Relaxed surfaces of KBa2O (Cmme)

Miller indices refer to the conventional cell with roughly a = 6.5 Å, b = 19.5 Å, c = 6.9 Å. A slab's termination, or an adsorbate's site, needn't be the most stable one. Unless it was free, the lattice is the bulk crystal's, which may come from another functional.

A (010) slab (4 Ba, 2 K and 2 O atoms), relaxed in RPBE with the first 2 atoms held:
8
Lattice="6.6265 0 0 0 7.0181 0 0 0 22.1907" pbc="T T F"
Ba 3.313 1.375 10.556
Ba 0 5.643 10.556
Ba 0 1.381 7.913
Ba 3.313 5.637 7.913
O 1.657 0 9.181
O 4.97 0 9.181
K 0 1.789 14.219
K 3.313 5.229 14.219

A (010) slab with N added as an adsorbate (4 Ba, 2 K, 1 N and 2 O atoms), relaxed in RPBE with the first 2 atoms held:
9
Lattice="6.6265 0 0 0 7.0181 0 0 0 22.1907" pbc="T T F"
K 0 1.789 6.721
K 3.313 5.229 6.721
Ba 3.313 1.544 10.625
Ba 0 5.567 10.558
O 1.785 0.094 11.846
O 4.842 0.094 11.846
N 0 3.626 11.941
Ba 3.313 5.593 12.925
Ba 0 1.565 13.119

A (010) slab with N added as an adsorbate (4 Ba, 2 K, 1 N and 2 O atoms), relaxed in RPBE with the first 2 atoms held:
9
Lattice="6.6265 0 0 0 7.0181 0 0 0 22.1907" pbc="T T F"
K 0 1.789 6.721
K 3.313 5.229 6.721
Ba 3.173 1.627 10.683
Ba 0.142 5.406 10.684
O 1.661 0.006 11.848
O 4.973 0 11.835
N 1.66 3.513 11.842
Ba 0.146 1.611 12.916
Ba 3.177 5.418 12.919
